Relaxed structures from a DFT study of O on N's site at the threading mixed (a+c) dislocation in GaN (P63mc)

They can include metastable forms and reference structures, such as a clean host or a free molecule. Learned potentials proposed many of the starting structures, and made any amorphous part.

The defect in the dipole's cell (Ga336N335O, charge +1), relaxed in r2SCAN:
672
Lattice="19.2073 -19.3712 2.4399 18.9034 19.3712 -3.2153 0 0 10.3674" pbc="T T T"
N 16.947 12.003 -1.855
N 21.709 9.212 -1.774
N 23.339 11.992 -1.79
N 15.548 14.848 -1.774
N 20.172 11.981 -1.75
Ga 13.664 10.169 -1.572
N 18.776 14.759 -1.642
N 21.942 14.758 -1.628
Ga 28.037 7.448 -1.507
Ga 26.449 10.161 -1.372
N 20.649 17.536 -1.413
N 17.48 17.582 -1.4
Ga 16.89 10.116 -1.276
Ga 15.336 12.946 -1.298
Ga 24.91 7.422 -1.201
Ga 23.3 10.155 -1.178
Ga 24.942 12.913 -1.184
Ga 26.615 4.715 -1.124
Ga 18.544 7.349 -1.143
Ga 21.756 7.385 -1.085
Ga 20.116 10.127 -1.145
Ga 18.584 12.889 -1.113
Ga 21.782 12.903 -1.082
Ga 20.333 4.612 -0.914
Ga 23.509 4.644 -0.938
Ga 17.275 15.708 -0.948
Ga 20.403 15.673 -0.918
Ga 28.591 2.089 -0.783
Ga 25.458 1.91 -0.693
Ga 19.122 18.465 -0.684
Ga 35.344 0.985 -0.605
Ga 32.208 1.263 -0.582
Ga 19.14 1.822 -0.626
Ga 22.299 1.865 -0.634
Ga 30.309 -0.51 -0.46
N 32.566 4.782 -0.372
Ga 24.206 -0.888 -0.329
Ga 27.34 -0.807 -0.339
N 7.08 4.641 -0.285
Ga 12.852 0.539 -0.129
Ga 34.17 3.792 -0.102
N 10.353 4.578 -0.12
N 8.858 7.396 -0.077
Ga 26.148 -3.634 0.005
Ga 9.886 0.842 0.028
Ga 6.739 0.912 0.041
Ga 3.577 0.921 0.06
N 10.517 10.211 0.072
Ga 29.31 -3.52 0.166
N 12.116 7.331 0.204
Ga 16.785 -3.8 0.311
Ga 5.447 3.696 0.264
Ga 8.656 3.664 0.327
N 29.547 4.8 0.269
N 13.71 4.415 0.39
Ga 7.207 6.468 0.445
N 27.975 7.47 0.432
N 13.717 10.194 0.4
Ga 11.927 3.576 0.55
Ga 10.426 6.414 0.627
N 15.325 7.29 0.582
N 26.402 10.183 0.572
Ga 31.199 -6.352 0.663
N 12.199 -4.774 0.72
Ga 31.184 4.096 0.716
N 24.888 7.416 0.745
N 16.915 10.126 0.69
N 15.382 12.982 0.668
Ga 15.392 -6.588 0.828
N 26.591 4.688 0.818
N 18.563 7.332 0.82
Ga 12.076 9.208 0.845
N 20.114 10.134 0.812
N 23.276 10.166 0.772
N 18.576 12.919 0.847
N 24.894 12.946 0.765
N 10.639 -7.439 0.88
N 17.129 4.507 0.923
Ga 29.601 6.609 0.884
N 21.758 7.373 0.869
N 21.752 12.928 0.871
N 20.363 4.581 1.045
N 23.523 4.619 1.013
Ga 13.669 6.289 1.005
N 17.161 15.729 1.004
N 20.341 15.706 1.036
N 33.536 -1.58 1.053
Ga 28.015 9.275 1.059
Ga 13.697 12.059 1.052
N 7.549 -7.39 1.234
Ga 13.841 -4.064 1.18
N 28.654 2.009 1.167
Ga 15.273 9.175 1.181
Ga 12.272 -6.585 1.33
N 9.227 -4.667 1.264
N 16.014 1.634 1.349
N 19.17 1.779 1.333
N 22.336 1.831 1.323
N 25.502 1.87 1.265
Ga 26.498 6.532 1.315
Ga 24.877 9.248 1.341
N 19.061 18.498 1.268
N 35.382 1.066 1.356
N 32.254 1.34 1.357
Ga 28.188 3.837 1.411
Ga 16.949 6.401 1.4
Ga 18.511 9.196 1.405
Ga 16.943 11.973 1.36
Ga 23.344 11.989 1.444
Ga 10.688 -9.24 1.497
N 6.168 -4.61 1.497
N 30.309 -0.524 1.458
Ga 20.188 6.449 1.548
Ga 23.369 6.477 1.52
Ga 21.717 9.222 1.456
Ga 20.165 11.971 1.477
Ga 15.515 14.771 1.501
Ga 33.607 -3.355 1.556
N 11.205 -1.986 1.56
N 24.244 -0.927 1.626
N 27.38 -0.856 1.609
Ga 15.616 3.505 1.589
Ga 18.738 14.739 1.595
Ga 21.921 14.743 1.605
N 8.064 -1.85 1.683
N 14.765 -1.365 1.7
N 17.903 -1.06 1.718
N 21.081 -0.967 1.656
Ga 18.812 3.651 1.742
Ga 25.135 3.73 1.683
Ga 9.163 -6.505 1.777
Ga 10.831 -3.823 1.845
N 4.907 -1.833 1.765
Ga 35.214 -0.783 1.798
N 12.835 0.569 1.8
Ga 21.997 3.696 1.768
N 34.142 3.875 1.832
Ga 17.46 17.545 1.828
Ga 20.624 17.515 1.817
N 23.024 -3.713 1.933
Ga 32.116 -0.555 1.939
N 19.867 -3.752 2.012
N 26.231 -3.672 1.967
N 3.603 0.944 2.015
N 6.764 0.94 1.995
N 9.902 0.883 1.98
Ga 23.971 0.949 2.043
Ga 27.161 1.034 1.99
Ga 30.372 1.516 2.05
N 23.071 -14.725 2.125
Ga 7.774 -3.709 2.134
N 29.513 -3.551 2.101
Ga 17.672 0.827 2.101
Ga 20.807 0.908 2.074
N 19.902 -14.72 2.199
N 24.826 -11.97 2.244
N 21.616 -6.488 2.178
N 24.808 -6.459 2.152
N 16.766 -3.884 2.248
Ga 14.656 0.575 2.246
Ga 33.86 2.03 2.156
N 5.472 3.72 2.221
N 21.628 -11.98 2.268
N 23.264 -9.226 2.25
N 26.481 -9.198 2.301
N 28.047 -6.395 2.287
Ga 4.648 -3.692 2.26
Ga 29.059 -1.661 2.349
N 8.688 3.7 2.289
N 16.783 -14.656 2.396
N 18.472 -11.968 2.434
N 20.088 -9.248 2.354
N 18.467 -6.54 2.366
Ga 19.553 -1.886 2.433
Ga 22.713 -1.841 2.375
Ga 25.878 -1.789 2.368
Ga 12.882 -1.404 2.403
Ga 9.712 -1.003 2.383
N 7.23 6.487 2.405
Ga 19.619 -18.446 2.545
Ga 16.391 -2.037 2.528
Ga 3.368 -0.92 2.5
Ga 6.532 -0.93 2.453
N 11.964 3.599 2.51
N 31.06 3.748 2.529
N 16.931 -9.257 2.616
N 31.334 -6.261 2.632
N 10.463 6.432 2.594
Ga 21.48 -15.68 2.732
Ga 21.483 -4.624 2.679
Ga 24.656 -4.585 2.651
Ga 11.568 1.7 2.71
Ga 8.392 1.818 2.723
Ga 2.062 1.854 2.746
Ga 5.223 1.852 2.715
N 15.331 -11.937 2.754
Ga 23.228 -7.373 2.83
N 15.334 -6.56 2.766
Ga 27.923 -4.494 2.757
N 29.541 6.536 2.822
N 12.115 9.2 2.817
Ga 18.341 -15.668 2.851
Ga 20.061 -12.915 2.944
Ga 23.221 -12.907 2.85
Ga 21.691 -10.153 2.932
Ga 24.867 -10.127 2.899
Ga 20.081 -7.411 2.943
Ga 26.429 -7.328 2.875
Ga 18.382 -4.685 2.851
Ga 7.102 4.613 2.937
Ga 32.666 4.685 2.878
Ga 28.075 -10.115 3.017
N 13.781 -9.241 3.009
N 13.723 -3.778 2.997
N 13.733 6.301 2.983
N 27.966 9.241 3
N 13.719 12.071 3.023
Ga 18.547 -10.161 3.116
Ga 29.661 -7.27 3.1
Ga 10.361 4.531 3.093
Ga 8.846 7.374 3.139
Ga 16.937 -12.88 3.183
N 12.199 -11.896 3.201
Ga 16.962 -7.44 3.23
N 15.304 9.176 3.153
N 12.21 -6.528 3.269
Ga 15.313 -4.721 3.323
Ga 31.376 -4.421 3.326
N 26.444 6.484 3.259
N 24.849 9.23 3.288
Ga 10.478 10.182 3.28
N 16.954 11.997 3.327
Ga 15.409 -10.141 3.446
N 10.632 -9.208 3.438
N 33.187 -3.51 3.353
N 28.094 3.737 3.351
N 16.975 6.382 3.366
Ga 12.077 7.297 3.414
N 18.522 9.196 3.366
N 21.709 9.213 3.41
N 20.171 11.984 3.435
N 23.338 11.993 3.394
N 15.508 14.841 3.448
N 15.538 3.521 3.522
Ga 29.691 4.745 3.514
N 20.177 6.426 3.505
N 23.336 6.444 3.47
Ga 13.827 -12.797 3.598
N 25.07 3.674 3.63
Ga 13.752 4.417 3.628
Ga 13.671 10.163 3.615
N 18.745 14.767 3.553
N 21.932 14.76 3.558
Ga 13.835 -7.445 3.666
N 9.102 -6.463 3.72
N 35.136 -0.8 3.744
N 18.766 3.621 3.7
N 21.946 3.653 3.721
Ga 28.037 7.448 3.676
N 10.734 -3.738 3.781
Ga 15.291 7.289 3.793
Ga 26.448 10.162 3.812
N 20.642 17.536 3.772
N 17.47 17.572 3.783
Ga 12.261 -10.106 3.868
N 32.099 -0.57 3.867
Ga 16.892 10.113 3.909
Ga 15.34 12.931 3.889
Ga 12.348 -4.728 3.966
N 17.623 0.787 4.05
N 20.754 0.859 4.028
N 23.91 0.894 3.998
N 27.096 0.968 3.951
N 30.301 1.356 3.987
Ga 18.546 7.348 4.041
Ga 24.91 7.423 3.983
Ga 20.116 10.129 4.039
Ga 23.3 10.156 4.006
Ga 24.941 12.914 4
Ga 10.705 -7.417 4.125
N 7.703 -3.659 4.079
N 33.849 2.094 4.104
Ga 17.082 4.555 4.137
Ga 26.616 4.715 4.06
Ga 21.756 7.385 4.099
Ga 18.581 12.893 4.072
Ga 21.781 12.904 4.102
N 4.587 -3.652 4.211
N 14.618 0.549 4.179
Ga 23.509 4.644 4.246
Ga 17.192 15.702 4.233
N 22.664 -1.892 4.329
N 25.834 -1.847 4.323
N 28.988 -1.768 4.306
Ga 33.499 -1.683 4.316
N 12.826 -1.326 4.338
N 9.651 -0.95 4.342
Ga 20.334 4.611 4.27
Ga 20.381 15.673 4.265
N 19.503 -1.94 4.387
N 6.47 -0.883 4.409
Ga 28.594 2.088 4.402
N 19.644 -18.413 4.501
Ga 7.576 -7.387 4.476
Ga 9.257 -4.692 4.508
N 16.389 -2.115 4.478
N 3.309 -0.88 4.454
Ga 22.302 1.864 4.55
Ga 25.462 1.908 4.49
Ga 19.106 18.457 4.499
N 21.435 -4.665 4.631
N 24.63 -4.621 4.609
Ga 35.356 0.997 4.593
Ga 32.209 1.271 4.602
Ga 15.989 1.71 4.572
Ga 19.142 1.822 4.557
N 21.497 -15.657 4.685
Ga 6.161 -4.624 4.734
N 27.905 -4.546 4.731
Ga 30.317 -0.512 4.72
N 11.504 1.785 4.668
N 2.007 1.89 4.699
N 5.175 1.891 4.669
N 8.35 1.866 4.679
N 18.348 -15.629 4.8
N 23.23 -12.891 4.804
N 23.21 -7.388 4.785
N 26.437 -7.345 4.838
N 18.307 -4.742 4.796
Ga 11.152 -2.072 4.794
Ga 27.361 -0.816 4.841
N 32.566 4.784 4.813
N 20.054 -12.897 4.893
N 21.677 -10.151 4.882
N 24.874 -10.124 4.856
N 20.038 -7.43 4.89
Ga 8.034 -1.883 4.91
Ga 14.735 -1.284 4.938
Ga 17.882 -0.998 4.94
Ga 21.055 -0.928 4.883
Ga 24.216 -0.89 4.854
N 7.08 4.639 4.899
N 28.101 -10.118 4.981
Ga 4.88 -1.854 4.995
N 16.906 -12.857 5.124
N 18.512 -10.161 5.061
N 29.703 -7.3 5.066
Ga 12.852 0.539 5.054
Ga 34.171 3.796 5.083
N 10.353 4.576 5.063
N 8.856 7.39 5.106
N 16.894 -7.472 5.172
Ga 19.854 -3.712 5.245
Ga 22.998 -3.678 5.159
Ga 26.196 -3.634 5.179
Ga 9.887 0.841 5.212
Ga 3.58 0.921 5.245
Ga 6.74 0.912 5.224
Ga 18.121 -17.482 5.268
N 15.197 -4.813 5.26
N 31.257 -4.413 5.255
N 10.509 10.194 5.251
Ga 19.961 -14.747 5.435
Ga 23.11 -14.749 5.354
N 15.351 -10.161 5.387
Ga 21.615 -6.462 5.41
Ga 24.789 -6.434 5.378
Ga 29.468 -3.557 5.385
Ga 5.447 3.695 5.447
N 12.115 7.327 5.388
N 13.756 -12.847 5.538
Ga 21.66 -11.988 5.501
Ga 24.836 -11.979 5.47
Ga 23.269 -9.216 5.48
Ga 26.465 -9.196 5.522
Ga 28.01 -6.385 5.504
Ga 16.787 -3.8 5.495
Ga 8.656 3.663 5.51
N 29.546 4.8 5.453
Ga 16.86 -14.698 5.638
Ga 20.114 -9.237 5.591
N 13.76 -7.48 5.606
Ga 18.489 -6.51 5.606
N 13.712 4.413 5.574
Ga 7.206 6.464 5.629
N 27.974 7.47 5.616
N 13.714 10.189 5.59
Ga 18.524 -11.982 5.673
Ga 11.927 3.575 5.734
N 12.198 -10.138 5.808
Ga 10.425 6.411 5.811
N 15.325 7.289 5.767
N 26.402 10.183 5.756
Ga 16.979 -9.266 5.858
Ga 31.255 -6.315 5.854
N 12.199 -4.773 5.904
Ga 31.184 4.096 5.9
N 24.888 7.416 5.929
N 16.913 10.128 5.875
N 24.893 12.946 5.949
N 15.366 12.972 5.855
Ga 15.395 -11.971 5.996
Ga 15.393 -6.587 6.011
N 26.592 4.687 6.002
N 18.563 7.333 6.004
Ga 12.073 9.203 6.028
N 20.113 10.135 5.996
N 23.276 10.166 5.956
N 18.57 12.917 6.031
N 10.639 -7.438 6.064
N 17.129 4.507 6.108
Ga 29.6 6.609 6.068
N 21.758 7.374 6.053
N 21.749 12.928 6.056
N 20.363 4.581 6.229
N 23.524 4.619 6.197
Ga 13.67 6.289 6.189
Ga 28.014 9.275 6.243
Ga 13.673 12.063 6.228
N 17.122 15.725 6.187
N 20.327 15.705 6.22
Ga 13.838 -9.269 6.253
N 33.507 -1.65 6.262
Ga 12.266 -11.931 6.445
N 7.549 -7.389 6.418
N 9.226 -4.667 6.448
Ga 13.842 -4.064 6.363
N 25.502 1.868 6.45
N 28.654 2.005 6.352
Ga 15.27 9.177 6.363
Ga 12.272 -6.584 6.514
Ga 33.197 -3.517 6.528
N 35.37 1.032 6.549
N 32.249 1.327 6.541
N 16.014 1.635 6.533
N 19.17 1.779 6.517
N 22.336 1.831 6.507
Ga 26.498 6.532 6.499
Ga 24.877 9.248 6.525
Ga 16.931 11.978 6.544
N 19.048 18.493 6.452
N 30.304 -0.54 6.642
Ga 28.189 3.834 6.595
Ga 16.949 6.401 6.583
Ga 18.509 9.198 6.588
Ga 21.716 9.223 6.64
Ga 23.342 11.99 6.627
Ga 15.424 14.798 6.611
Ga 10.688 -9.24 6.681
N 6.164 -4.609 6.681
N 11.204 -1.986 6.743
Ga 20.188 6.449 6.731
Ga 23.369 6.477 6.703
Ga 20.161 11.973 6.66
N 21.08 -0.967 6.84
N 24.243 -0.928 6.809
N 27.379 -0.865 6.793
Ga 15.613 3.506 6.771
Ga 18.712 14.741 6.762
Ga 21.912 14.744 6.786
N 8.063 -1.85 6.867
N 4.904 -1.833 6.95
N 14.765 -1.365 6.884
N 17.903 -1.059 6.901
Ga 18.811 3.651 6.926
Ga 25.135 3.729 6.867
Ga 9.163 -6.505 6.961
Ga 10.831 -3.823 7.029
Ga 35.172 -0.841 6.98
N 12.835 0.569 6.983
Ga 21.997 3.696 6.951
N 34.142 3.866 7.015
Ga 17.441 17.538 7.002
Ga 20.615 17.514 6.997
N 23.022 -3.712 7.115
N 26.226 -3.677 7.142
Ga 32.113 -0.572 7.116
N 18.061 -17.449 7.22
N 19.867 -3.751 7.195
N 3.601 0.943 7.199
N 6.763 0.94 7.179
N 9.901 0.883 7.163
Ga 23.97 0.948 7.226
Ga 27.16 1.03 7.172
Ga 30.372 1.508 7.234
N 23.072 -14.725 7.308
N 24.805 -6.462 7.336
Ga 7.771 -3.709 7.318
Ga 17.672 0.827 7.284
Ga 20.806 0.909 7.258
Ga 33.857 2.018 7.337
N 19.905 -14.717 7.383
N 24.825 -11.972 7.427
N 23.263 -9.227 7.433
N 21.615 -6.488 7.362
N 16.766 -3.884 7.431
Ga 4.642 -3.692 7.444
N 29.496 -3.583 7.356
Ga 14.655 0.576 7.43
N 5.47 3.719 7.405
N 21.628 -11.98 7.452
N 20.088 -9.247 7.537
N 26.477 -9.205 7.483
N 18.467 -6.539 7.549
N 28.04 -6.41 7.47
Ga 25.872 -1.793 7.549
Ga 29.046 -1.665 7.533
N 8.687 3.699 7.473
N 16.785 -14.653 7.581
N 18.473 -11.967 7.618
Ga 19.552 -1.885 7.616
Ga 22.711 -1.841 7.558
Ga 12.882 -1.404 7.586
Ga 9.711 -1.003 7.567
Ga 6.53 -0.93 7.637
N 7.227 6.483 7.588
Ga 19.624 -18.443 7.731
Ga 16.39 -2.037 7.711
Ga 3.362 -0.922 7.684
N 11.963 3.599 7.693
N 31.06 3.744 7.711
N 16.931 -9.257 7.8
N 31.31 -6.32 7.823
Ga 24.647 -4.588 7.83
N 10.462 6.431 7.777
Ga 21.481 -15.68 7.916
N 15.331 -11.936 7.938
N 15.334 -6.56 7.95
Ga 21.48 -4.624 7.862
Ga 27.871 -4.516 7.94
Ga 11.568 1.7 7.894
Ga 8.391 1.818 7.907
Ga 2.058 1.851 7.93
Ga 5.221 1.851 7.899
Ga 18.344 -15.664 8.037
Ga 23.221 -12.908 8.034
Ga 23.225 -7.374 8.014
Ga 18.382 -4.685 8.035
N 29.541 6.535 8.006
N 12.109 9.202 8.001
Ga 20.062 -12.914 8.129
Ga 21.69 -10.153 8.116
Ga 24.864 -10.13 8.082
Ga 20.08 -7.41 8.127
Ga 26.422 -7.338 8.058
Ga 7.1 4.611 8.121
Ga 32.667 4.681 8.061
Ga 28.071 -10.125 8.198
N 13.781 -9.24 8.193
N 13.722 -3.778 8.181
N 13.732 6.302 8.167
N 27.966 9.24 8.184
N 13.693 12.102 8.206
Ga 18.547 -10.16 8.3
Ga 29.651 -7.297 8.278
Ga 31.168 -4.431 8.335
Ga 10.36 4.531 8.276
Ga 8.842 7.37 8.324
N 15.297 9.184 8.336
Ga 16.937 -12.879 8.367
N 12.198 -11.895 8.385
Ga 16.962 -7.439 8.414
N 26.444 6.484 8.442
N 12.209 -6.528 8.453
Ga 15.313 -4.721 8.506
N 33.023 -3.573 8.474
N 28.093 3.736 8.535
N 16.973 6.384 8.549
N 18.519 9.198 8.55
N 24.849 9.229 8.471
Ga 10.464 10.169 8.469
Ga 15.408 -10.141 8.63
N 10.631 -9.208 8.622
Ga 12.076 7.297 8.598
N 15.537 3.522 8.704
Ga 29.692 4.744 8.697
N 20.176 6.427 8.688
N 23.335 6.444 8.654
Ga 13.827 -12.796 8.782
Ga 13.835 -7.444 8.85
N 25.069 3.675 8.813
Ga 13.751 4.418 8.812
N 9.101 -6.463 8.904
N 35.106 -0.825 8.927
N 18.765 3.622 8.883
N 21.945 3.653 8.905
N 10.733 -3.738 8.965
Ga 15.289 7.293 8.976
Ga 12.261 -10.105 9.052
Ga 12.348 -4.728 9.15
N 32.083 -0.576 9.051
N 27.091 0.969 9.133
N 17.621 0.788 9.233
N 20.752 0.86 9.211
N 23.907 0.895 9.182
N 30.296 1.352 9.17
Ga 10.705 -7.416 9.309
N 7.701 -3.659 9.263
N 33.843 2.09 9.285
Ga 17.08 4.556 9.32
N 4.582 -3.652 9.395
Ga 33.454 -1.74 9.449
N 14.618 0.549 9.363
N 22.657 -1.892 9.512
N 25.82 -1.848 9.504
N 28.968 -1.762 9.49
N 12.825 -1.326 9.521
N 9.649 -0.95 9.526
N 19.5 -1.94 9.571
N 3.303 -0.882 9.638
N 6.468 -0.883 9.593
N 19.64 -18.419 9.686
Ga 7.575 -7.387 9.659
Ga 9.256 -4.691 9.692
N 16.387 -2.115 9.662
N 21.424 -4.667 9.814
N 24.601 -4.626 9.789
Ga 15.988 1.711 9.755
N 21.495 -15.66 9.869
Ga 6.158 -4.624 9.917
N 27.814 -4.563 9.901
N 11.503 1.786 9.852
N 2.003 1.889 9.883
N 5.173 1.891 9.853
N 8.349 1.867 9.863
N 18.345 -15.639 9.985
N 23.228 -12.893 9.988
N 24.869 -10.128 10.04
N 23.203 -7.393 9.968
N 26.422 -7.355 10.021
N 18.303 -4.743 9.979
Ga 11.152 -2.072 9.977
N 20.052 -12.901 10.077
N 21.674 -10.153 10.066
N 20.034 -7.432 10.074
Ga 8.032 -1.883 10.093
Ga 14.734 -1.284 10.122
Ga 17.88 -0.997 10.124
Ga 21.051 -0.927 10.067
N 18.51 -10.163 10.244
N 28.092 -10.126 10.164
O 30.882 -4.585 10.194
Ga 4.877 -1.854 10.178
N 16.905 -12.861 10.308
N 29.668 -7.325 10.255
Ga 22.982 -3.679 10.344
Ga 18.11 -17.497 10.45
N 16.893 -7.473 10.356
N 15.195 -4.813 10.444
Ga 19.848 -3.712 10.429
Ga 23.108 -14.751 10.538
Ga 19.957 -14.751 10.618
N 15.351 -10.163 10.571
Ga 21.61 -6.464 10.594
Ga 24.779 -6.437 10.562
N 13.756 -12.85 10.722
Ga 21.658 -11.991 10.685
Ga 24.833 -11.982 10.654
Ga 23.265 -9.219 10.664
Ga 26.459 -9.201 10.707
Ga 27.984 -6.389 10.689
Ga 16.858 -14.703 10.821
Ga 20.112 -9.239 10.775
N 13.76 -7.481 10.79
Ga 18.486 -6.511 10.79
Ga 18.523 -11.985 10.857
N 12.198 -10.139 10.991
Ga 16.978 -9.267 11.042
Ga 15.395 -11.973 11.18
Ga 13.838 -9.27 11.437
Ga 12.267 -11.933 11.628
N 18.053 -17.456 12.401
